Relaxed structures: Fm-3m MgSe(100) on Pnma YCrO3(001)

6 cells of MgSe(100) on 2 of YCrO3(001), with [011] along [010]; the film is strained by −2.4% and −4.4% in the plane and +2.2% along its normal. The learned potential PET-MAD placed the film on the substrate, for up to three pairs of terminations. DFT then relaxed up to 6 Å on each side of the interface, with the rest of the substrate held and the rest of the film rigid, and the same atoms of each slab alone.

The interface (28 Cr, 42 Mg, 84 O, 42 Se and 28 Y atoms), relaxed in r2SCAN+rVV10:
224
Lattice="0 7.5238 0 -11.0538 0 0 0 0 50.4" pbc="T T F"
O -9.204 0.173 6.901
O -3.677 0.173 6.901
O -9.203 3.59 6.899
O -3.676 3.59 6.899
O -10.931 5.643 7.305
O -5.404 5.643 7.305
Y -8.109 1.884 7.687
Y -2.582 1.884 7.687
Y -8.602 5.644 7.705
Y -3.075 5.644 7.705
Cr -10.872 3.793 7.801
Cr -5.345 3.793 7.801
Cr -10.873 7.495 7.803
Cr -5.346 7.495 7.803
O -5.822 1.882 7.97
O -0.295 1.882 7.97
O -7.146 4.142 8.758
O -1.619 4.142 8.758
O -7.144 7.143 8.759
O -1.617 7.143 8.759
O -9.973 4.106 9.472
O -4.446 4.106 9.472
O -9.972 7.176 9.47
O -4.445 7.176 9.47
O -8.503 1.881 9.832
O -2.976 1.881 9.832
Y -5.903 5.642 10.24
Y -0.376 5.642 10.24
Cr -8.274 3.77 10.381
Cr -2.748 3.77 10.381
Cr -8.274 7.517 10.381
Cr -2.747 7.517 10.381
Y -10.7 1.881 10.465
Y -5.174 1.881 10.465
O -8.08 5.643 10.932
O -2.553 5.643 10.932
O -6.629 0.43 11.41
O -1.102 0.43 11.41
O -6.629 3.331 11.411
O -1.102 3.331 11.411
O -9.386 0.408 11.997
O -3.859 0.408 11.997
O -9.386 3.354 11.997
O -3.859 3.354 11.997
O -10.858 5.643 12.447
O -5.331 5.643 12.447
Y -7.913 1.881 12.909
Y -2.386 1.881 12.909
Cr -5.527 0 13.005
Cr 0 0 13.005
Cr -5.527 3.762 13.005
Cr 0 3.762 13.005
Y -8.668 5.643 13.1
Y -3.141 5.643 13.1
O -5.723 1.881 13.562
O -0.196 1.881 13.562
O -7.194 4.17 14.012
O -1.667 4.17 14.012
O -7.194 7.116 14.012
O -1.667 7.116 14.012
O -9.958 4.17 14.61
O -4.431 4.17 14.61
O -9.958 7.116 14.61
O -4.431 7.116 14.61
O -8.486 1.881 15.061
O -2.96 1.881 15.061
Y -5.904 5.643 15.523
Y -0.377 5.643 15.523
Cr -8.29 0 15.618
Cr -2.764 0 15.618
Cr -8.29 3.762 15.618
Cr -2.764 3.762 15.618
Y -10.677 1.881 15.713
Y -5.15 1.881 15.713
O -8.094 5.643 16.175
O -2.567 5.643 16.175
O -6.623 0.408 16.626
O -1.096 0.408 16.626
O -6.623 3.354 16.626
O -1.096 3.354 16.626
O -9.386 0.408 17.224
O -3.859 0.408 17.224
O -9.386 3.354 17.224
O -3.859 3.354 17.224
O -10.858 5.643 17.674
O -5.331 5.643 17.674
Y -7.913 1.881 18.136
Y -2.386 1.881 18.136
Cr -5.527 0 18.231
Cr 0 0 18.231
Cr -5.527 3.762 18.231
Cr 0 3.762 18.231
Y -8.668 5.643 18.327
Y -3.141 5.643 18.327
O -5.723 1.881 18.788
O -0.196 1.881 18.788
O -7.191 4.167 19.205
O -1.686 4.161 19.241
O -7.191 7.119 19.205
O -1.686 7.124 19.241
O -9.94 4.15 19.821
O -4.405 4.173 19.833
O -9.94 7.135 19.821
O -4.405 7.113 19.833
O -8.415 1.881 20.301
O -2.992 1.881 20.341
Y -0.374 5.643 20.691
Cr -8.254 3.767 20.811
Y -5.852 5.643 20.775
Cr -8.254 7.518 20.811
Y -10.612 1.881 20.944
Cr -2.779 3.763 20.868
Cr -2.779 7.522 20.868
Y -5.164 1.881 21.019
O -8.082 5.643 21.303
O -2.561 5.643 21.423
O -6.504 0.178 21.721
O -1.043 0.331 21.731
O -1.043 3.431 21.731
O -6.504 3.583 21.721
O -9.321 0.376 22.423
O -9.322 3.387 22.424
O -3.844 0.359 22.591
O -3.845 3.402 22.591
O -10.766 5.643 22.865
O -5.271 5.643 23.225
Cr -0.025 3.763 23.277
Cr -0.026 7.522 23.278
Cr -5.724 0.019 23.421
Cr -5.724 3.742 23.421
Y -8.516 5.643 23.442
Y -2.342 1.881 23.532
O -5.919 1.881 23.601
O -0.096 1.881 23.621
Y -2.931 5.643 23.583
Y -8.186 1.881 23.733
O -7.442 3.941 24.415
O -1.583 3.981 24.357
O -7.442 7.345 24.415
O -1.583 7.305 24.357
Se -9.926 5.642 26.082
Mg -0.844 3.817 26.26
Mg -0.843 7.468 26.26
Se -9.784 1.88 26.388
Mg -7.883 3.853 26.415
Mg -7.883 7.432 26.415
Se -2.622 1.881 26.552
Se -6.162 1.881 26.836
Se -6.077 5.643 26.837
Se -2.675 5.643 26.757
Mg -4.382 0.041 27.112
Mg -4.382 3.721 27.112
Mg -9.832 1.881 29.215
Se -0.625 -0.001 29.324
Se -0.625 3.763 29.324
Mg -6.25 1.881 29.517
Se -8.059 3.789 29.454
Mg -6.2 5.643 29.513
Mg -2.46 5.643 29.493
Se -8.059 7.497 29.454
Mg -2.421 1.881 29.564
Mg -9.877 5.643 29.609
Se -4.312 0.025 29.659
Se -4.312 3.738 29.659
Mg -8.019 0 32.303
Mg -4.334 0 32.303
Mg -0.649 0 32.303
Se -9.861 1.881 32.303
Se -6.176 1.881 32.303
Se -2.492 1.881 32.303
Mg -8.019 3.762 32.303
Mg -4.334 3.762 32.303
Mg -0.649 3.762 32.303
Se -9.861 5.643 32.303
Se -6.176 5.643 32.303
Se -2.492 5.643 32.303
Se -8.019 0 35.088
Se -4.334 0 35.088
Se -0.649 0 35.088
Mg -9.861 1.881 35.088
Mg -6.176 1.881 35.088
Mg -2.492 1.881 35.088
Se -8.019 3.762 35.088
Se -4.334 3.762 35.088
Se -0.649 3.762 35.088
Mg -9.861 5.643 35.088
Mg -6.176 5.643 35.088
Mg -2.492 5.643 35.088
Mg -8.019 0 37.874
Mg -4.334 0 37.874
Mg -0.649 0 37.874
Se -9.861 1.881 37.874
Se -6.176 1.881 37.874
Se -2.492 1.881 37.874
Mg -8.019 3.762 37.874
Mg -4.334 3.762 37.874
Mg -0.649 3.762 37.874
Se -9.861 5.643 37.874
Se -6.176 5.643 37.874
Se -2.492 5.643 37.874
Se -8.017 3.76 40.616
Se -4.332 3.76 40.616
Se -0.647 3.76 40.616
Se -8.017 7.522 40.616
Se -4.332 7.522 40.616
Se -0.647 7.522 40.616
Mg -9.859 1.881 40.745
Mg -6.175 1.881 40.745
Mg -2.49 1.881 40.745
Mg -9.859 5.643 40.745
Mg -6.175 5.643 40.745
Mg -2.49 5.643 40.745
Mg -8.036 3.759 43.276
Mg -4.352 3.759 43.276
Mg -0.667 3.759 43.276
Mg -8.036 7.521 43.276
Mg -4.352 7.521 43.276
Mg -0.667 7.521 43.276
Se -9.878 1.877 43.526
Se -6.193 1.877 43.526
Se -2.509 1.877 43.526
Se -9.878 5.638 43.526
Se -6.193 5.638 43.526
Se -2.509 5.638 43.526

The strained slab of Fm-3m MgSe(100) alone (42 Mg and 42 Se atoms), relaxed in r2SCAN+rVV10:
84
Lattice="0 7.5238 0 -11.0538 0 0 0 0 30.24" pbc="T T F"
Se -9.85 1.883 6.656
Se -6.165 1.884 6.656
Se -2.481 1.884 6.656
Se -9.85 5.646 6.656
Se -6.165 5.646 6.656
Se -2.481 5.646 6.656
Mg -8.008 0.003 6.925
Mg -4.323 0.002 6.925
Mg -0.639 0.002 6.925
Mg -8.008 3.764 6.925
Mg -4.323 3.764 6.925
Mg -0.639 3.764 6.925
Mg -9.85 1.883 9.465
Mg -6.165 1.883 9.465
Mg -2.481 1.883 9.463
Mg -9.85 5.645 9.463
Mg -6.165 5.645 9.463
Mg -2.481 5.645 9.465
Se -8.008 0.002 9.576
Se -4.323 0.002 9.576
Se -0.638 0.002 9.576
Se -8.008 3.764 9.576
Se -4.323 3.764 9.576
Se -0.638 3.764 9.576
Mg -8.007 0.004 12.334
Mg -4.322 0.004 12.334
Mg -0.638 0.004 12.334
Se -9.849 1.885 12.334
Se -6.165 1.885 12.334
Se -2.48 1.885 12.334
Mg -8.007 3.766 12.334
Mg -4.322 3.766 12.334
Mg -0.638 3.766 12.334
Se -9.849 5.647 12.334
Se -6.165 5.647 12.334
Se -2.48 5.647 12.334
Se -8.007 0.004 15.119
Se -4.322 0.004 15.119
Se -0.638 0.004 15.119
Mg -9.849 1.885 15.119
Mg -6.165 1.885 15.119
Mg -2.48 1.885 15.119
Se -8.007 3.766 15.119
Se -4.322 3.766 15.119
Se -0.638 3.766 15.119
Mg -9.849 5.647 15.119
Mg -6.165 5.647 15.119
Mg -2.48 5.647 15.119
Mg -8.007 0.004 17.905
Mg -4.322 0.004 17.905
Mg -0.638 0.004 17.905
Se -9.849 1.885 17.905
Se -6.165 1.885 17.905
Se -2.48 1.885 17.905
Mg -8.007 3.766 17.905
Mg -4.322 3.766 17.905
Mg -0.638 3.766 17.905
Se -9.849 5.647 17.905
Se -6.165 5.647 17.905
Se -2.48 5.647 17.905
Se -8.005 0.002 20.647
Se -4.32 0.002 20.647
Se -0.635 0.002 20.647
Se -8.005 3.764 20.647
Se -4.32 3.764 20.647
Se -0.635 3.764 20.647
Mg -9.848 1.884 20.776
Mg -6.163 1.884 20.776
Mg -2.478 1.884 20.776
Mg -9.848 5.646 20.776
Mg -6.163 5.646 20.776
Mg -2.478 5.646 20.776
Mg -8.025 0.001 23.307
Mg -4.34 0.001 23.307
Mg -0.655 0.001 23.307
Mg -8.025 3.763 23.307
Mg -4.34 3.763 23.307
Mg -0.655 3.763 23.307
Se -9.866 1.88 23.557
Se -6.182 1.88 23.557
Se -2.497 1.88 23.557
Se -9.866 5.642 23.557
Se -6.182 5.642 23.557
Se -2.497 5.642 23.557
